Relaxed structures: R-3m KErS2(0001) on P63mc ZnS(0001)A [4H polytype]

4 cells of KErS2(0001) on 4 of ZnS(0001)A, with [11-20] along [11-20]; the film is strained by −4.6% and −4.6% in the plane and +3.4% along its normal. The learned potential PET-MAD placed the film on the substrate, for up to three pairs of terminations. DFT then relaxed up to 6 Å on each side of the interface, with the rest of the substrate held and the rest of the film rigid, and the same atoms of each slab alone.

The interface (12 Er, 12 K, 56 S and 32 Zn atoms), relaxed in r2SCAN+rVV10:
112
Lattice="7.5918 0 0 -3.7959 6.5747 0 0 0 64" pbc="T T F"
S 3.794 2.159 7.391
S -1.864 5.505 7.394
S 1.863 5.505 7.394
Zn 3.795 0.009 8.271
Zn 2.279 3.515 8.327
Zn 5.309 3.516 8.325
Zn 3.794 6.139 8.326
S -0.002 0.02 10.59
S 3.795 0.003 10.617
S -1.886 3.282 10.589
S 1.881 3.282 10.589
Zn 1.915 1.089 11.375
Zn 5.675 1.089 11.374
Zn -0.002 4.406 11.374
Zn 3.793 4.387 11.386
S 1.898 1.096 13.707
S 5.694 1.096 13.707
S 0 4.383 13.707
S 3.796 4.383 13.707
Zn 0 0 14.486
Zn 3.796 0 14.486
Zn -1.898 3.287 14.486
Zn 1.898 3.287 14.486
S 0 0 16.809
S 3.796 0 16.809
S -1.898 3.287 16.809
S 1.898 3.287 16.809
Zn 0 2.192 17.588
Zn 3.796 2.192 17.588
Zn -1.898 5.479 17.588
Zn 1.898 5.479 17.588
S 0 2.192 19.919
S 3.796 2.192 19.919
S -1.898 5.479 19.919
S 1.898 5.479 19.919
Zn 0 0 20.699
Zn 3.796 0 20.699
Zn -1.898 3.287 20.699
Zn 1.898 3.287 20.699
S 0 0 23.022
S 3.796 0 23.022
S -1.898 3.287 23.022
S 1.898 3.287 23.022
Zn 1.898 1.096 23.801
Zn 5.694 1.096 23.801
Zn 0 4.383 23.801
Zn 3.796 4.383 23.801
S 5.728 1.016 26.145
S -0.012 4.368 26.108
S 3.749 4.442 26.145
S 1.894 1.087 26.172
Zn 5.646 3.253 26.706
Zn 1.874 3.287 26.905
Zn -0.005 6.542 26.9
Zn 0.053 0.022 27.139
S 5.623 3.236 28.979
S 1.817 3.29 29.28
S -0.02 6.488 29.274
Zn 3.746 2.153 29.42
S 0.181 0.086 29.612
Zn 2.028 5.539 29.585
Zn -0.207 2.423 30.335
Zn -1.746 5.162 30.337
S -0.734 3.924 31.965
K 4.978 3.611 34.575
K 1.114 3.652 34.581
S -0.749 2.514 36.6
S 3.043 2.518 36.579
S -2.649 5.821 36.585
S 1.144 5.829 36.593
Er 1.148 1.416 38.109
Er 4.94 1.42 38.113
Er -0.752 4.73 38.114
Er 3.044 4.73 38.107
S 3.043 0.339 39.678
S 6.84 0.338 39.675
S 1.147 3.617 39.669
S 4.939 3.619 39.671
K -0.753 2.526 41.866
K 3.043 2.526 41.866
K -2.651 5.814 41.866
K 1.145 5.814 41.866
S 1.144 1.43 44.078
S 4.94 1.43 44.078
S -0.754 4.717 44.078
S 3.042 4.717 44.078
Er 3.043 0.335 45.623
Er 6.839 0.335 45.623
Er 1.145 3.623 45.623
Er 4.941 3.623 45.623
S -0.753 2.527 47.17
S 3.043 2.527 47.17
S -2.651 5.815 47.17
S 1.145 5.815 47.17
K 1.145 1.431 49.379
K 4.941 1.431 49.379
K -0.753 4.718 49.379
K 3.043 4.718 49.379
S 3.041 0.33 51.547
S 6.837 0.33 51.547
S 1.144 3.627 51.558
S 4.94 3.627 51.558
Er -0.755 2.51 53.134
Er 3.041 2.51 53.134
Er -2.653 5.824 53.134
Er 1.143 5.824 53.134
S 1.146 1.413 54.702
S 4.942 1.413 54.702
S -0.754 4.739 54.711
S 3.042 4.739 54.711
K 1.147 3.607 56.62
K 4.943 3.607 56.62

The strained slab of R-3m KErS2(0001) alone (12 Er, 12 K and 24 S atoms), relaxed in r2SCAN+rVV10:
48
Lattice="7.5918 0 0 -3.7959 6.5747 0 0 0 35.84" pbc="T T F"
K 0.273 3.193 6.998
K 2.171 6.48 6.998
S 0.295 0.988 8.877
S 4.056 1.008 8.873
S -1.637 4.295 8.873
S 2.193 4.275 8.877
Er 2.19 2.086 10.424
Er 5.958 2.102 10.414
Er 0.264 5.389 10.414
Er 4.088 5.373 10.424
S 0.281 3.188 11.954
S 4.071 3.191 11.966
S -1.623 6.479 11.966
S 2.179 6.475 11.954
K 0.278 0.998 14.165
K 4.074 0.998 14.165
K -1.62 4.285 14.165
K 2.176 4.285 14.165
S 2.176 2.093 16.377
S 5.972 2.093 16.377
S 0.278 5.38 16.377
S 4.074 5.38 16.377
Er 0.277 3.19 17.922
Er 4.073 3.19 17.922
Er -1.621 6.477 17.922
Er 2.175 6.477 17.922
S 0.277 0.999 19.469
S 4.073 0.999 19.469
S -1.621 4.286 19.469
S 2.175 4.286 19.469
K 2.176 2.094 21.678
K 5.971 2.094 21.678
K 0.278 5.381 21.678
K 4.074 5.381 21.678
S 4.077 3.186 23.846
S -1.616 6.473 23.846
S 0.273 3.192 23.857
S 2.171 6.479 23.857
Er 0.291 0.988 25.433
Er 4.063 1.002 25.433
Er -1.63 4.289 25.433
Er 2.188 4.276 25.433
S 2.191 2.086 27
S 5.953 2.103 27.01
S 0.259 5.391 27.01
S 4.089 5.373 27
K 0.292 3.183 28.919
K 2.19 6.471 28.919

The interface (12 Er, 12 K, 56 S and 32 Zn atoms), relaxed in r2SCAN+rVV10:
112
Lattice="7.5918 0 0 -3.7959 6.5747 0 0 0 64" pbc="T T F"
S -1.9 3.336 7.365
S -3.764 6.56 7.364
S -0.039 6.561 7.366
Zn -0.384 1.977 8.294
Zn 4.178 1.977 8.294
Zn -1.901 5.486 8.252
Zn 1.894 5.923 8.296
S 0.001 2.197 10.565
S 3.793 2.196 10.566
S -1.899 5.483 10.607
S 1.897 5.48 10.567
Zn 1.897 3.291 11.343
Zn -1.899 3.304 11.358
Zn -3.784 6.572 11.358
Zn -0.013 6.571 11.358
S 0 0 13.682
S 3.796 0 13.682
S -1.898 3.287 13.682
S 1.898 3.287 13.682
Zn 1.898 1.096 14.461
Zn 5.694 1.096 14.461
Zn 0 4.383 14.461
Zn 3.796 4.383 14.461
S 1.898 1.096 16.792
S 5.694 1.096 16.792
S 0 4.383 16.792
S 3.796 4.383 16.792
Zn 0 0 17.571
Zn 3.796 0 17.571
Zn -1.898 3.287 17.571
Zn 1.898 3.287 17.571
S 0 0 19.894
S 3.796 0 19.894
S -1.898 3.287 19.894
S 1.898 3.287 19.894
Zn 0 2.192 20.673
Zn 3.796 2.192 20.673
Zn -1.898 5.479 20.673
Zn 1.898 5.479 20.673
S 0 2.192 23.004
S 3.796 2.192 23.004
S -1.898 5.479 23.004
S 1.898 5.479 23.004
Zn 0 0 23.784
Zn 3.796 0 23.784
Zn -1.898 3.287 23.784
Zn 1.898 3.287 23.784
S 3.773 0.017 26.112
S 1.911 3.243 26.111
S 5.641 3.243 26.096
S 0.067 0.029 26.175
Zn -0.013 4.365 26.698
Zn 5.694 1.035 26.886
Zn 3.756 4.395 26.876
Zn 1.972 1.126 27.128
S -0.059 4.322 28.968
S 5.668 0.994 29.271
S 3.723 4.381 29.255
Zn 5.649 3.236 29.376
Zn 0.139 0.059 29.554
S 2.091 1.184 29.596
Zn 1.72 3.538 30.324
Zn 0.128 6.239 30.343
S 1.138 5 31.968
K 0.28 3.265 34.6
K 2.176 6.47 34.616
S 0.289 1.019 36.608
S 4.065 1.02 36.614
S -1.631 4.313 36.617
S 2.186 4.298 36.63
Er 2.188 2.105 38.139
Er 5.962 2.119 38.134
Er 0.268 5.406 38.143
Er 4.085 5.398 38.139
S 0.281 3.204 39.697
S 4.073 3.211 39.701
S -1.623 6.498 39.705
S 2.181 6.496 39.697
K 0.28 1.016 41.894
K 4.076 1.016 41.894
K -1.618 4.303 41.894
K 2.178 4.303 41.894
S 2.178 2.111 44.105
S 5.974 2.111 44.105
S 0.28 5.398 44.105
S 4.076 5.398 44.105
Er 0.28 3.208 45.651
Er 4.075 3.208 45.651
Er -1.618 6.495 45.651
Er 2.177 6.495 45.651
S 0.279 1.016 47.198
S 4.075 1.016 47.198
S -1.619 4.303 47.198
S 2.177 4.303 47.198
K 2.178 2.111 49.406
K 5.974 2.111 49.406
K 0.28 5.399 49.406
K 4.076 5.399 49.406
S 0.275 3.209 51.585
S 4.08 3.204 51.575
S -1.614 6.491 51.575
S 2.173 6.497 51.585
Er 0.293 1.006 53.161
Er 4.066 1.019 53.161
Er -1.628 4.307 53.161
Er 2.191 4.293 53.161
S 2.193 2.104 54.729
S 5.955 2.121 54.739
S 0.262 5.408 54.739
S 4.091 5.391 54.729
K 0.294 3.201 56.647
K 2.192 6.489 56.647
